Relaxed structures from a DFT study of the etch step (*O)3SiF + H2(g) → (*O)2SiHF + *OH (H2 breaking the Si-O back bond) on α-cristobalite SiO2(101) with 4.9 single silanols per nm²

They can include metastable forms, forms that only their symmetry keeps from distorting, and reference structures, such as a clean host or a free molecule. Many lattices were held, and may come from another functional. Learned potentials proposed many of the starting structures, and made any amorphous part.

A slab (1 F, 17 H, 63 O and 32 Si atoms), relaxed in r2SCAN+rVV10 with the first 40 atoms held:
113
Lattice="12.8567 0 0 -2.0524 12.6918 0 0 0 25" pbc="T T F"
H 7.08 2.814 6
H 3.353 5.987 6
H -0.375 9.16 6
H 8.755 12.333 6
H 1.73 0.184 6.474
H 10.859 3.357 6.474
H 7.132 6.53 6.474
H 3.405 9.703 6.474
O 5.86 1.102 7.332
O 2.133 4.275 7.332
O 11.262 7.448 7.332
O 7.535 10.621 7.332
Si 6.589 2.542 7.355
Si 2.862 5.715 7.355
Si -0.866 8.888 7.355
Si 8.264 12.061 7.355
Si 2.254 0.295 7.843
O 9.267 0.518 7.774
Si 11.383 3.467 7.843
O 5.539 3.691 7.774
Si 7.656 6.64 7.843
O 1.812 6.864 7.774
Si 3.929 9.813 7.843
O 10.941 10.037 7.774
O 0 2.816 7.898
O 9.129 5.989 7.898
O 5.402 9.162 7.898
O 1.675 12.335 7.898
Si 5.232 0.017 8.345
O 2.383 1.84 8.29
Si 1.505 3.19 8.345
O 11.512 5.013 8.29
Si 10.634 6.363 8.345
O 7.785 8.186 8.29
Si 6.907 9.536 8.345
O 4.058 11.358 8.29
O 7.806 2.577 8.414
O 4.078 5.75 8.414
O 0.351 8.923 8.414
O 9.481 12.096 8.414
Si 5.381 4.894 8.848
Si 9.103 1.718 8.851
O 10.408 2.669 8.868
O 6.679 5.851 8.862
Si 1.65 8.066 8.86
O 2.954 9.022 8.863
Si 10.777 11.238 8.852
O -0.771 12.189 8.865
O 5.292 0.619 9.845
O 1.529 3.821 9.832
O 10.659 7.038 9.808
O 6.96 10.154 9.826
O 8.877 1.125 10.348
O 5.207 4.293 10.334
O 1.458 7.52 10.368
O 10.533 10.694 10.351
H 5.372 11.966 10.802
O 0.009 2.195 11.23
O 9.089 5.484 11.204
Si 9.952 6.853 11.241
Si 4.574 0.472 11.284
Si 0.831 3.592 11.265
O 5.419 8.602 11.339
Si 6.234 9.994 11.262
O 1.739 11.754 11.34
O 5.205 11.242 11.419
O 3.525 1.698 11.486
O -0.162 4.825 11.58
O 8.978 8.096 11.561
Si 9.375 1.474 11.862
Si 5.672 4.564 11.863
Si 1.907 7.735 11.917
Si 11.031 10.907 11.877
O -0.356 10.277 12.039
O 10.806 0.784 12.134
O 9.58 3.062 12.061
O 7.137 3.949 12.156
O 5.77 6.137 12.176
O 3.375 7.116 12.162
Si 8.684 4.383 12.326
O 1.995 9.296 12.318
O -1.7 12.477 12.265
O 5.673 0.64 12.444
Si 12.357 1.153 12.368
O 1.964 3.558 12.428
O 11.108 6.806 12.372
Si 4.922 7.495 12.422
O 7.382 10.045 12.4
Si 1.168 10.674 12.415
Si 3.354 2.771 12.693
Si -0.427 5.942 12.727
Si 8.703 9.176 12.742
O 4.593 3.8 12.801
O 0.841 6.936 12.841
O 8.293 0.894 12.895
O 9.981 10.165 12.858
Si 6.868 0.459 13.511
O -0.299 1.848 13.833
O 8.959 4.995 13.807
O 5.121 8.036 13.931
O 1.316 11.27 13.915
O 3.191 1.964 14.109
H 9.881 4.976 14.11
O -0.808 5.2 14.129
O 8.352 8.416 14.136
H 4.864 11.836 14.137
H 1.097 12.198 14.058
H 6.023 8.208 14.229
H 0.553 1.708 14.261
H -0.421 4.331 14.291
H 8.757 7.558 14.306
F 6.51 1.512 14.656
H 3.942 2.03 14.71

A slab (1 F, 17 H, 63 O and 32 Si atoms), relaxed in r2SCAN+rVV10 with the first 40 atoms held:
113
Lattice="12.8567 0 0 -2.0524 12.6918 0 0 0 25" pbc="T T F"
H 7.08 2.814 6
H 3.353 5.987 6
H -0.375 9.16 6
H 8.755 12.333 6
H 1.73 0.184 6.474
H 10.859 3.357 6.474
H 7.132 6.53 6.474
H 3.405 9.703 6.474
O 5.86 1.102 7.332
O 2.133 4.275 7.332
O 11.262 7.448 7.332
O 7.535 10.621 7.332
Si 6.589 2.542 7.355
Si 2.862 5.715 7.355
Si -0.866 8.888 7.355
Si 8.264 12.061 7.355
Si 2.254 0.295 7.843
O 9.267 0.518 7.774
Si 11.383 3.467 7.843
O 5.539 3.691 7.774
Si 7.656 6.64 7.843
O 1.812 6.864 7.774
Si 3.929 9.813 7.843
O 10.941 10.037 7.774
O 0 2.816 7.898
O 9.129 5.989 7.898
O 5.402 9.162 7.898
O 1.675 12.335 7.898
Si 5.232 0.017 8.345
O 2.383 1.84 8.29
Si 1.505 3.19 8.345
O 11.512 5.013 8.29
Si 10.634 6.363 8.345
O 7.785 8.186 8.29
Si 6.907 9.536 8.345
O 4.058 11.358 8.29
O 7.806 2.577 8.414
O 4.078 5.75 8.414
O 0.351 8.923 8.414
O 9.481 12.096 8.414
Si 10.778 11.239 8.848
Si 9.107 1.719 8.853
O 10.408 2.677 8.862
Si 5.379 4.891 8.853
O 6.68 5.847 8.864
Si 1.65 8.065 8.853
O 2.954 9.025 8.875
O -0.769 12.187 8.868
O 5.251 0.631 9.842
O 1.531 3.844 9.817
O 10.661 7.021 9.817
O 6.912 10.153 9.833
O 5.19 4.296 10.344
O 10.555 10.664 10.34
O 8.937 1.145 10.352
O 1.446 7.496 10.352
O 0.08 2.166 11.219
O 9.12 5.423 11.211
Si 4.599 0.451 11.302
Si 0.848 3.592 11.251
Si 9.962 6.806 11.251
O 5.565 8.37 11.252
Si 6.223 9.857 11.264
O 1.861 11.671 11.374
H 4.155 10.596 11.518
O 3.477 1.594 11.551
O -0.182 4.793 11.573
O 8.977 8.04 11.576
O 5.053 10.943 11.573
Si 9.429 1.429 11.868
Si 5.673 4.452 11.884
Si 1.928 7.668 11.889
Si 11.053 10.876 11.863
O -0.328 10.232 12.035
O 10.876 0.771 12.15
O 9.608 3.015 12.147
O 7.158 3.853 12.102
O 3.401 7.051 12.093
O -1.652 12.439 12.241
Si 8.686 4.328 12.33
O 5.765 5.997 12.323
O 2.04 9.233 12.303
O 5.709 0.635 12.447
Si 12.43 1.13 12.369
O 2.005 3.624 12.384
O 11.121 6.779 12.384
Si 4.953 7.386 12.396
O 7.391 10.006 12.374
Si 1.197 10.611 12.402
Si 3.303 2.716 12.716
Si -0.419 5.904 12.73
Si 8.714 9.146 12.735
O 4.623 3.639 12.807
O 0.863 6.892 12.83
O 10.001 10.128 12.841
O 8.362 0.763 12.865
Si 6.92 0.452 13.5
O -0.169 1.816 13.825
O 8.894 4.989 13.805
O 5.076 8.072 13.856
O 1.345 11.303 13.87
H 0.747 1.777 14.142
O 2.919 2.014 14.137
O -0.77 5.172 14.142
O 8.373 8.409 14.145
H 9.794 4.937 14.159
H 5.964 8.246 14.193
H 4.842 11.849 14.171
H -0.394 4.297 14.296
H 8.711 7.516 14.28
H 3.468 1.282 14.439
F 6.647 1.559 14.61
H 1.168 10.761 14.643

A slab (1 F, 17 H, 63 O and 32 Si atoms), relaxed in r2SCAN+rVV10 with the first 40 atoms held:
113
Lattice="12.8567 0 0 -2.0524 12.6918 0 0 0 25" pbc="T T F"
H 7.08 2.814 6
H 3.353 5.987 6
H -0.375 9.16 6
H 8.755 12.333 6
H 1.73 0.184 6.474
H 10.859 3.357 6.474
H 7.132 6.53 6.474
H 3.405 9.703 6.474
O 5.86 1.102 7.332
O 2.133 4.275 7.332
O 11.262 7.448 7.332
O 7.535 10.621 7.332
Si 6.589 2.542 7.355
Si 2.862 5.715 7.355
Si -0.866 8.888 7.355
Si 8.264 12.061 7.355
Si 2.254 0.294 7.843
O 9.266 0.518 7.774
Si 11.383 3.467 7.843
O 5.539 3.691 7.774
Si 7.656 6.64 7.843
O 1.812 6.864 7.774
Si 3.929 9.813 7.843
O 10.942 10.037 7.774
O 0 2.816 7.898
O 9.129 5.989 7.898
O 5.402 9.162 7.898
O 1.675 12.335 7.898
Si 5.232 0.017 8.345
O 2.383 1.84 8.29
Si 1.505 3.19 8.345
O 11.512 5.013 8.29
Si 10.634 6.363 8.345
O 7.785 8.186 8.29
Si 6.907 9.536 8.345
O 4.058 11.358 8.29
O 7.806 2.577 8.414
O 4.078 5.75 8.414
O 0.351 8.923 8.414
O 9.48 12.096 8.414
Si 10.778 11.239 8.849
Si 9.107 1.718 8.855
O 10.408 2.676 8.863
Si 5.38 4.891 8.853
O 6.679 5.849 8.864
Si 1.65 8.065 8.854
O 2.954 9.026 8.876
O -0.77 12.188 8.869
O 5.246 0.631 9.843
O 1.531 3.842 9.819
O 10.661 7.026 9.815
O 6.915 10.158 9.83
O 5.196 4.297 10.344
O 10.556 10.663 10.34
O 8.933 1.145 10.354
O 1.45 7.493 10.352
O 0.068 2.176 11.224
O 9.117 5.435 11.211
Si 9.961 6.816 11.249
O 5.554 8.388 11.249
Si 4.594 0.462 11.305
Si 0.844 3.597 11.252
Si 6.221 9.87 11.261
O 1.855 11.684 11.385
H 4.158 10.625 11.489
O 3.481 1.613 11.554
O -0.179 4.806 11.57
O 8.978 8.054 11.572
O 5.058 10.964 11.563
Si 9.426 1.437 11.869
Si 5.679 4.465 11.883
Si 1.93 7.672 11.889
Si 11.054 10.88 11.863
O -0.328 10.237 12.04
O 9.611 3.024 12.134
O 7.161 3.863 12.111
O 3.402 7.054 12.101
O 10.869 0.773 12.154
O -1.655 12.445 12.231
Si 8.691 4.336 12.331
O 5.774 6.012 12.31
O 2.042 9.239 12.294
O 5.71 0.648 12.444
Si 12.424 1.133 12.37
O 1.998 3.624 12.389
O 11.12 6.79 12.381
Si 4.955 7.398 12.395
O 7.388 10.018 12.372
Si 1.198 10.614 12.409
Si 3.307 2.734 12.721
Si -0.42 5.914 12.727
Si 8.712 9.156 12.732
O 4.624 3.663 12.808
O 0.862 6.901 12.832
O 10 10.138 12.842
O 8.357 0.788 12.875
Si 6.915 0.453 13.5
O -0.176 1.808 13.831
O 8.909 4.988 13.807
O 5.087 8.078 13.856
O 1.35 11.288 13.882
H 9.815 4.947 14.148
O -0.778 5.183 14.138
O 8.362 8.418 14.14
H 0.735 1.757 14.158
O 2.941 2.045 14.151
H 5.979 8.249 14.187
H 4.847 11.84 14.152
H -0.385 4.318 14.308
H 8.714 7.532 14.284
H 3.569 1.422 14.53
F 6.623 1.536 14.63
H 1.169 10.741 14.65
